Relaxed structures from a DFT study of O on C's site next to a vacancy of C in SiC (P63mc); 4H polytype, on the hexagonal site of C and the quasi-cubic site of C

They can include metastable forms, forms that only their symmetry keeps from distorting, and reference structures, such as a clean host or a free molecule. Many lattices were held, and may come from another functional. Learned potentials proposed many of the starting structures, and made any amorphous part.

A supercell with the defect (78 C, 1 O and 80 Si atoms, charge -1, net moment 1 μB), relaxed in HSE06:
159
Lattice="-6.1558 10.6622 0 7.6948 -2.6655 -10.0772 -12.3116 -5.3311 0" pbc="T T T"
Si -3.079 -5.328 -10.076
Si 0.015 -5.305 -10.057
Si 1.532 -2.666 -10.061
Si 4.63 -2.661 -10.065
Si -3.078 -0.021 -10.074
Si 0.005 -0.007 -10.073
Si -4.644 2.609 -10.074
Si -0.009 5.361 -10.065
Si -3.079 5.51 -9.247
C -6.151 -5.3 -8.184
C -3.097 -5.327 -8.183
C -7.694 -2.661 -8.186
C -4.616 -2.658 -8.185
C -1.549 -2.658 -8.183
C 1.496 -2.591 -8.174
C 4.661 -2.588 -8.179
C -9.208 0.001 -8.188
C -6.151 -0.013 -8.185
C -3.078 -0.003 -8.184
C -0.006 0.02 -8.185
C 3.076 0.019 -8.183
C -4.612 2.633 -8.217
C -1.549 2.645 -8.218
C -10.761 2.674 -8.19
C -7.688 2.666 -8.19
C 1.538 2.675 -8.191
C -6.219 5.34 -8.181
C 0.066 5.341 -8.188
Si -4.599 4.476 -7.674
Si -1.557 4.481 -7.681
Si -3.081 7.172 -7.657
Si -4.625 -6.213 -7.562
Si -3.082 -3.551 -7.553
Si -6.152 -3.54 -7.551
Si -0.005 -3.547 -7.56
Si -7.686 -0.89 -7.552
Si -1.539 -0.885 -7.554
Si 1.526 -0.858 -7.551
Si 4.627 -0.854 -7.555
Si -9.228 1.777 -7.564
Si -6.152 1.767 -7.565
Si -3.079 1.778 -7.561
Si -0.008 1.787 -7.568
Si 3.077 1.787 -7.556
Si -7.71 4.447 -7.558
Si 1.557 4.453 -7.56
Si 0.003 7.116 -7.57
Si -4.612 -0.892 -7.545
C -7.697 -6.211 -5.657
C -9.23 -3.546 -5.655
C -10.765 -0.889 -5.664
C -7.689 -0.89 -5.654
C -1.541 -0.887 -5.655
C 1.538 -0.877 -5.657
C -12.31 1.776 -5.672
C -9.232 1.774 -5.666
C -6.153 1.767 -5.668
C -3.08 1.773 -5.668
C -0.002 1.781 -5.672
C -10.777 4.44 -5.661
C -7.703 4.436 -5.661
C -4.626 4.438 -5.705
C -1.538 4.442 -5.712
C -6.165 7.111 -5.661
C -3.081 7.097 -5.72
C -6.153 -3.551 -5.647
C -3.082 -3.556 -5.649
C -4.613 -0.901 -5.639
Si -4.619 2.677 -5.058
Si -1.539 2.682 -5.062
Si -6.15 5.325 -5.061
Si -3.081 5.322 -5.101
Si -0.008 5.322 -5.067
Si -4.612 7.993 -5.066
Si -1.548 7.988 -5.072
Si -9.234 -5.324 -5.036
Si -6.159 -5.333 -5.042
Si -7.688 -2.66 -5.018
Si -4.614 -2.675 -5
Si -1.541 -2.663 -5.024
Si -9.231 -0.002 -5.037
Si -6.149 -0.006 -5.018
Si -3.077 0 -5.02
Si -0.001 0.007 -5.037
Si -10.774 2.658 -5.049
Si -7.69 2.66 -5.045
Si 1.538 2.671 -5.042
Si -9.233 5.326 -5.045
C -10.772 -2.667 -3.151
C -12.315 -0.005 -3.164
C -13.857 2.655 -3.17
C -10.772 2.654 -3.156
C -7.688 2.653 -3.154
C -4.617 2.664 -3.158
C -1.542 2.665 -3.163
C -6.158 5.329 -3.158
C -3.082 5.328 -3.18
C -4.613 7.995 -3.166
C -9.229 -5.331 -3.144
C -7.681 -2.665 -3.126
C -4.614 -2.704 -3.073
C -9.23 -0.005 -3.148
C -6.145 -0.018 -3.127
C -3.083 -0.014 -3.129
C 0 0.002 -3.148
C -12.313 5.316 -3.139
C -9.23 5.315 -3.141
C -7.705 7.998 -3.131
Si -10.77 6.168 -2.565
Si -10.77 -4.441 -2.519
Si -7.693 -4.437 -2.518
Si -12.315 -1.779 -2.528
Si -9.23 -1.78 -2.51
Si -13.857 0.878 -2.539
Si -10.774 0.876 -2.526
Si -7.685 0.876 -2.51
Si -4.613 0.888 -2.506
Si -1.541 0.889 -2.514
Si -15.388 3.549 -2.529
Si -12.317 3.527 -2.533
Si -9.227 3.528 -2.527
Si -6.151 3.552 -2.526
Si -3.08 3.556 -2.534
Si -7.689 6.224 -2.527
Si -4.614 6.217 -2.537
Si -6.153 8.884 -2.519
Si -6.14 -1.788 -2.418
Si -3.085 -1.785 -2.422
O -10.772 5.856 -0.785
C -10.753 -4.439 -0.623
C -12.311 -1.772 -0.628
C -9.242 -1.781 -0.62
C -13.856 0.881 -0.634
C -10.775 0.881 -0.628
C -7.702 0.899 -0.621
C -4.615 0.898 -0.609
C -1.521 0.91 -0.623
C -12.313 3.528 -0.633
C -9.234 3.535 -0.631
C -15.376 3.553 -0.628
C -6.16 3.559 -0.626
C -3.08 3.559 -0.63
C -13.804 6.226 -0.624
C -7.734 6.228 -0.628
C -4.626 6.222 -0.633
C -6.137 8.885 -0.627
C -6.16 -1.759 -0.543
C -9.218 8.908 -0.548
Si -12.304 -5.328 -0.005
Si -13.849 -2.655 -0.002
Si -12.315 -0.003 -0.003
Si -9.232 -0.005 0.001
Si -13.855 2.647 0.001
Si -16.922 2.668 -0.003
Si -4.618 2.668 0.001
Si -15.371 5.33 0
Si -9.206 5.277 -0.001
Si -6.168 5.334 -0.003
Si -3.086 5.329 -0.004
